Crystal record: TiMo5Ge2 (P-4m2)

The starting structure is a guess, made by putting other elements into another crystal's structure, and relaxing or resizing it with learned potentials.

We optimised the atoms and lattice with plane-wave r2SCAN in our DFT code, keeping the symmetry. For comparison we relaxed it with the hybrid HSE06 (our DFT code) and PBEsol (our DFT code).

Computing times, on virtual CPUs of a shared AMD EPYC server
Method | k-points | One run
r2SCAN (our DFT code) | 8×8×8 | 85 s on 1 CPU
PBEsol (our DFT code) | 8×8×8 | 63 s on 1 CPU
r2SCAN+SOC (our DFT code) | 8×8×8 | 2 min on 2 CPUs
TM (VASP) | 8×8×8 | not given
MS-B86bl (VASP) | 8×8×8 | not given
HSE06 (our DFT code) | 7×7×7 | 92 s on 6 CPUs
PBEsol+DMFT (w2dynamics) | 8×8×8 | not given
One run is the wall time to compute the 8-atom cell from scratch, at fixed geometry with those k-points, plus any analysis of its bands, orbitals and charges, which differs between methods. DMFT's k-points and times are for primitive cells, which can have fewer atoms, and one run covers its bands and all the iterations of its loop.

The resistivity is only the part that phonons cause in a perfect, ordered crystal, by the Boltzmann equation with harmonic phonons and no thermal expansion. In tests, half of 74 compounds measured 1.1 to 2 times r2SCAN's value, or 1.2 to 2.1 times PBEsol's, in part from their defects. A quarter measured more, carbides often several times as much, and a few about a third less than was computed. The mean over directions is the inverse of the mean conductivity, and is near a polycrystal's value. HSE06 tends to make a metal's bands too wide and its moments too large, so a GGA is often nearer to measurement. The density of states is a broadened average over interpolated bands, and can be 20% or more from the value at the Fermi level itself.

Property | r2SCAN | HSE06 | PBEsol
Formation energy (eV/atom) | −0.297 | −0.316 | −0.336
Volume per atom (Å³) | 15.02 | 14.81 | 14.76
Resistivity from phonons at 300 K (mean over directions), in μΩ cm | 27.3 | n/a | 25.8
Bulk modulus (GPa) | n/a | n/a | 238
Density of states at E_F (states/eV per atom) | 0.45 | 0.37 | 0.46

It has no band gap in r2SCAN, and the states at the Fermi level are mainly Mo d. It has none in HSE06 either. Local-orbital optB88-vdW in the program CP2K disagrees on the formation energy, giving −0.175 eV/atom. Dynamical mean-field theory (PBEsol+DMFT in w2dynamics; U = 3.2 eV and J = 0.53 eV on Mo d; U = 3.7 eV and J = 0.57 eV on Ti d) describes the paramagnet at 600 K. Such results depend on U and J. The paramagnet is a Fermi liquid. It has a mass enhancement of 1.1 and no large unscreened d moment.

At 0 K, r2SCAN finds no imaginary vibration in a supercell of 96 atoms.

Tetragonal, P-4m2 (No. 115), with a = 4.958 Å, c = 4.889 Å
Ti 1a (0, 0, 0)
Ge 2g (0, 1/2, 0.244)
Mo 1d (0, 0, 1/2), 4k (1/2, 0.251, 0.253)